Relaxed surfaces of HoRuAsO (P4/nmm)

Miller indices refer to the conventional cell with roughly a = 4.1 Å, c = 7.9 Å. A slab's termination, or an adsorbate's site, needn't be the most stable one. Unless it was free, the lattice is the bulk crystal's, which may come from another functional.

A (001) slab (4 As, 4 Ho, 4 O and 4 Ru atoms), relaxed in r2SCAN with the first 7 atoms held:
16
Lattice="4.005 0 0 0 4.005 0 0 0 29.7276" pbc="T T F"
Ho 3.004 3.004 11.992
O 3.004 1.001 13.018
O 1.001 3.004 13.018
Ho 1.001 1.001 14.043
As 3.004 3.004 15.685
Ru 3.004 1.001 17.025
Ru 1.001 3.004 17.025
As 3.004 3.004 7.665
Ru 3.004 1.001 9.014
Ru 1.001 3.004 9.014
As 1.001 1.001 10.355
As 1.001 1.001 18.351
Ho 3.004 3.004 19.743
O 3.004 1.001 20.943
O 1.001 3.004 20.943
Ho 1.001 1.001 21.732

A (102) slab (8 As, 8 Ho, 8 O and 8 Ru atoms), relaxed in r2SCAN:
32
Lattice="4.005 0 0 0 11.3313 0 0 0 25.2549" pbc="T T F"
Ru 1.001 9.344 7.596
O 1.001 3.441 7.848
As 1.001 6.971 8.013
As 3.004 10.27 8.394
Ho 1.001 1.376 8.6
Ho 3.004 4.154 8.567
Ru 3.004 7.927 9.001
O 3.004 2.089 9.236
Ru 1.001 6.385 10.374
O 1.001 0.714 10.665
As 1.001 4.029 11
Ho 1.001 9.875 11.18
As 3.004 7.337 11.322
Ho 3.004 1.428 11.425
Ru 3.004 4.984 11.895
O 3.004 10.608 11.936
O 1.001 9.23 13.319
Ru 1.001 3.524 13.36
Ho 1.001 7.079 13.83
As 1.001 1.17 13.933
Ho 3.004 9.963 14.075
As 3.004 4.478 14.255
O 3.004 7.793 14.59
Ru 3.004 2.122 14.881
O 1.001 6.418 16.019
Ru 1.001 0.58 16.254
Ho 1.001 4.353 16.688
Ho 3.004 7.131 16.655
As 1.001 9.569 16.86
As 3.004 1.536 17.242
O 3.004 5.067 17.407
Ru 3.004 10.494 17.659

A (103) slab (10 As, 10 Ho, 10 O and 10 Ru atoms), relaxed in r2SCAN with the first 13 atoms held:
40
Lattice="4.005 0 0 0 14.4429 0 0 0 26.4561" pbc="T T F"
Ru 3.004 0.283 12.115
As 3.004 2.693 12.119
O 1.001 7.505 12.115
Ho 1.001 5.27 12.373
Ho 3.004 8.073 12.968
O 3.004 5.839 13.226
As 1.001 10.651 13.223
Ru 1.001 13.06 13.226
O 1.001 4.173 14.338
Ru 3.004 11.394 14.338
As 3.004 13.804 14.341
Ho 1.001 1.938 14.596
Ho 3.004 4.742 15.19
O 1.001 14.374 7.891
Ho 1.001 12.286 8.253
Ho 3.004 0.504 8.787
As 1.001 3.064 8.781
Ru 1.001 5.454 8.793
O 3.004 12.612 8.888
As 3.004 6.207 9.768
O 1.001 10.777 9.848
Ru 3.004 3.783 9.954
Ho 1.001 8.525 10.24
Ho 3.004 11.375 10.889
Ru 1.001 1.994 10.971
O 3.004 9.18 10.971
As 1.001 13.991 11.018
O 3.004 2.503 15.427
As 1.001 7.29 15.447
Ru 1.001 9.712 15.443
O 1.001 0.834 16.543
Ru 3.004 7.989 16.569
As 3.004 10.417 16.604
Ho 1.001 13.103 16.744
Ho 3.004 1.415 17.313
Ru 1.001 6.134 17.584
O 3.004 13.681 17.58
As 1.001 3.748 17.945
As 3.004 6.917 18.694
Ru 3.004 4.553 18.853
